Relaxed structures from a DFT study of interstitial H at the coherent twin boundary on (111) in Si (Fd-3m)

They can include metastable forms, forms that only their symmetry keeps from distorting, and reference structures, such as a clean host or a free molecule. Many lattices were held, and may come from another functional. Learned potentials proposed many of the starting structures, and made any amorphous part.

A periodic cell with the fault and a point defect at one site (1 H and 288 Si atoms, charge +1), relaxed in r2SCAN:
289
Lattice="11.54 -6.6626 0 0 13.3252 0 0 0 37.7229" pbc="T T T"
Si 5.771 -3.331 2.328
Si 9.6 -3.319 2.307
Si 3.856 -0.003 2.316
Si 7.696 0.003 2.328
Si 1.925 3.342 2.315
Si 5.789 3.343 2.308
Si 9.619 3.331 2.328
Si 0 6.665 2.328
Si 3.85 6.665 2.328
Si 7.693 6.665 2.328
Si 11.534 6.66 2.316
Si 1.925 9.977 2.309
Si 7.694 -4.441 3.116
Si 11.527 -4.431 3.064
Si 5.776 -1.111 3.112
Si 9.619 -1.107 3.116
Si 3.863 2.231 3.065
Si 7.696 2.222 3.116
Si 1.925 5.558 3.112
Si 5.771 5.555 3.116
Si 9.615 5.552 3.112
Si 0.001 8.885 3.116
Si 3.85 8.885 3.116
Si 1.925 12.201 3.068
Si 11.481 -4.405 5.415
Si 3.908 2.257 5.417
Si 1.925 12.146 5.422
Si 7.693 -4.44 5.473
Si 5.78 -1.114 5.467
Si 9.617 -1.109 5.473
Si 7.696 2.223 5.473
Si 9.61 5.549 5.467
Si 1.925 5.562 5.467
Si 5.772 5.554 5.473
Si 0.001 8.883 5.473
Si 3.848 8.883 5.473
Si 1.924 1.111 5.857
Si 3.863 -2.221 6.264
Si 7.699 -2.222 6.266
Si 5.779 1.1 6.263
Si 9.618 1.111 6.263
Si 7.691 4.441 6.266
Si 11.527 4.442 6.264
Si 0.009 4.455 6.263
Si 3.841 4.455 6.264
Si 1.925 7.779 6.266
Si 5.772 7.774 6.263
Si 9.611 7.763 6.262
H 1.911 1.152 7.443
Si 9.611 -5.538 8.619
Si 7.69 -2.217 8.619
Si 11.527 -2.22 8.62
Si 5.779 1.124 8.619
Si 9.618 1.112 8.616
Si 3.861 4.443 8.62
Si 7.699 4.445 8.619
Si 1.924 7.769 8.619
Si 5.771 7.774 8.616
Si 0.008 11.093 8.62
Si 3.841 11.092 8.62
Si 1.924 1.112 9.022
Si 5.772 -3.332 9.413
Si 9.61 -3.325 9.421
Si 7.697 0.002 9.412
Si 5.779 3.337 9.421
Si 9.617 3.33 9.413
Si 0 6.665 9.412
Si 3.85 6.665 9.413
Si 7.693 6.665 9.412
Si 1.924 9.986 9.421
Si 3.909 -0.034 9.465
Si 1.924 3.404 9.472
Si 11.48 6.629 9.467
Si 5.772 -3.331 11.789
Si 9.616 -3.329 11.796
Si 3.862 -0.007 11.836
Si 7.696 0.001 11.788
Si 5.772 3.333 11.796
Si 9.616 3.331 11.789
Si 1.924 3.351 11.841
Si 0 6.666 11.789
Si 3.848 6.666 11.789
Si 7.692 6.664 11.788
Si 11.526 6.656 11.837
Si 1.924 9.994 11.795
Si 9.604 -5.546 12.594
Si 7.692 -2.218 12.58
Si 11.529 -2.21 12.596
Si 1.924 1.112 12.595
Si 5.783 1.117 12.594
Si 9.617 1.112 12.579
Si 7.696 4.444 12.58
Si 11.538 4.429 12.594
Si 3.859 4.453 12.596
Si 1.924 7.772 12.58
Si 5.771 7.775 12.579
Si 3.849 11.092 12.594
Si 9.612 -5.549 14.945
Si 7.693 -2.219 14.934
Si 11.537 -2.216 14.946
Si 1.924 1.112 14.948
Si 5.775 1.113 14.944
Si 9.617 1.112 14.933
Si 3.851 4.447 14.946
Si 7.694 4.444 14.934
Si 1.924 7.774 14.934
Si 5.771 7.775 14.933
Si -0.001 11.101 14.945
Si 3.848 11.101 14.944
Si 7.69 -4.438 15.721
Si 11.538 -4.439 15.722
Si 5.771 -1.11 15.721
Si 9.613 -1.106 15.722
Si 3.85 2.224 15.722
Si 7.698 2.225 15.721
Si 1.924 5.555 15.721
Si 5.774 5.556 15.722
Si 9.616 5.553 15.721
Si 0 8.88 15.721
Si 3.847 8.881 15.721
Si 1.924 12.213 15.722
Si 7.692 -4.439 18.075
Si 1.924 -1.11 18.076
Si 5.771 -1.109 18.075
Si 9.615 -1.108 18.076
Si 0 2.222 18.076
Si 3.848 2.223 18.076
Si 7.695 2.223 18.075
Si 1.924 5.554 18.075
Si 5.772 5.555 18.076
Si 9.617 5.553 18.075
Si 0 8.883 18.075
Si 3.847 8.883 18.075
Si 5.769 -3.33 18.858
Si 9.616 -3.329 18.856
Si 0 0.001 18.857
Si 3.847 0.001 18.856
Si 7.693 0.002 18.858
Si 1.923 3.333 18.856
Si 5.771 3.333 18.857
Si 9.618 3.333 18.857
Si 0 6.663 18.858
Si 3.847 6.663 18.858
Si 7.694 6.665 18.858
Si 1.923 9.994 18.856
Si 5.77 -3.33 21.211
Si 9.617 -3.33 21.21
Si 0 0.001 21.211
Si 3.847 0.001 21.21
Si 7.693 0.002 21.211
Si 1.924 3.332 21.21
Si 5.771 3.333 21.211
Si 9.617 3.332 21.211
Si 0 6.663 21.212
Si 3.847 6.663 21.211
Si 7.694 6.664 21.211
Si 1.924 9.995 21.21
Si 9.617 -5.551 21.993
Si 3.846 -2.22 21.993
Si 7.693 -2.22 21.992
Si 1.924 1.111 21.992
Si 5.77 1.112 21.993
Si 9.617 1.112 21.993
Si 0 4.442 21.993
Si 3.847 4.443 21.993
Si 7.694 4.443 21.993
Si 1.923 7.774 21.993
Si 5.77 7.774 21.993
Si 0 11.105 21.993
Si 9.618 -5.551 24.346
Si 3.847 -2.219 24.346
Si 7.694 -2.219 24.346
Si 1.924 1.112 24.346
Si 5.77 1.112 24.346
Si 9.617 1.112 24.347
Si 0.001 4.443 24.346
Si 3.847 4.443 24.346
Si 7.694 4.443 24.346
Si 1.924 7.774 24.346
Si 5.771 7.774 24.347
Si 0.001 11.106 24.346
Si 7.694 -4.44 25.127
Si 1.924 -1.109 25.127
Si 5.77 -1.109 25.127
Si 9.617 -1.109 25.127
Si 0.001 2.222 25.128
Si 3.847 2.222 25.127
Si 7.694 2.222 25.127
Si 1.924 5.553 25.127
Si 5.771 5.553 25.127
Si 9.617 5.554 25.127
Si 0.001 8.885 25.127
Si 3.847 8.885 25.127
Si 7.695 -4.44 27.479
Si 1.924 -1.109 27.479
Si 5.771 -1.109 27.479
Si 9.618 -1.109 27.479
Si 0.001 2.223 27.479
Si 3.848 2.223 27.479
Si 7.694 2.223 27.479
Si 1.924 5.554 27.479
Si 5.771 5.554 27.479
Si 9.618 5.554 27.479
Si 0.001 8.885 27.479
Si 3.848 8.885 27.479
Si 5.771 -3.33 28.264
Si 9.618 -3.33 28.264
Si 0.001 0.002 28.264
Si 3.847 0.002 28.264
Si 7.694 0.002 28.264
Si 1.924 3.333 28.264
Si 5.771 3.333 28.265
Si 9.618 3.333 28.264
Si 0.001 6.664 28.264
Si 3.848 6.664 28.264
Si 7.694 6.664 28.264
Si 1.924 9.995 28.264
Si 5.771 -3.33 30.636
Si 9.618 -3.33 30.637
Si 0.002 0.002 30.636
Si 3.847 0.002 30.636
Si 7.694 0.002 30.636
Si 1.925 3.332 30.637
Si 5.771 3.333 30.637
Si 9.618 3.333 30.636
Si 0.001 6.664 30.636
Si 3.848 6.664 30.636
Si 7.695 6.664 30.636
Si 1.925 9.995 30.637
Si 7.694 -4.44 31.422
Si 1.925 -1.109 31.422
Si 5.771 -1.108 31.42
Si 9.618 -1.109 31.421
Si 0.001 2.223 31.422
Si 3.848 2.223 31.422
Si 7.695 2.223 31.422
Si 1.925 5.553 31.42
Si 5.772 5.554 31.421
Si 9.619 5.554 31.42
Si 0.001 8.885 31.421
Si 3.848 8.885 31.422
Si 7.694 -4.44 33.773
Si 1.925 -1.109 33.774
Si 5.77 -1.108 33.771
Si 9.617 -1.108 33.773
Si 0.001 2.223 33.774
Si 3.848 2.223 33.774
Si 7.696 2.223 33.773
Si 1.925 5.553 33.771
Si 5.772 5.555 33.773
Si 9.619 5.554 33.771
Si 0.001 8.884 33.773
Si 3.848 8.884 33.773
Si 9.617 -5.55 34.554
Si 3.849 -2.22 34.554
Si 7.693 -2.218 34.552
Si 1.925 1.112 34.555
Si 5.773 1.112 34.554
Si 9.618 1.112 34.556
Si 0.001 4.445 34.554
Si 3.849 4.445 34.553
Si 7.697 4.445 34.552
Si 1.925 7.772 34.553
Si 5.772 7.775 34.556
Si 0.001 11.105 34.554
Si 9.615 -5.55 36.907
Si 3.849 -2.222 36.907
Si 7.689 -2.216 36.905
Si 1.925 1.112 36.909
Si 5.774 1.112 36.907
Si 9.618 1.112 36.911
Si 0 4.446 36.907
Si 3.85 4.446 36.907
Si 7.7 4.446 36.905
Si 1.925 7.769 36.905
Si 5.772 7.775 36.911
Si 0 11.103 36.907
Si 5.772 -3.33 37.695
Si 9.612 -3.326 37.68
Si -0.001 0 37.685
Si 3.851 0 37.686
Si 7.696 0.002 37.695
Si 1.925 3.336 37.685
Si 5.777 3.336 37.68
Si 9.618 3.332 37.695
Si 0.001 6.665 37.695
Si 3.849 6.665 37.695
Si 7.694 6.665 37.695
Si 1.925 9.99 37.682
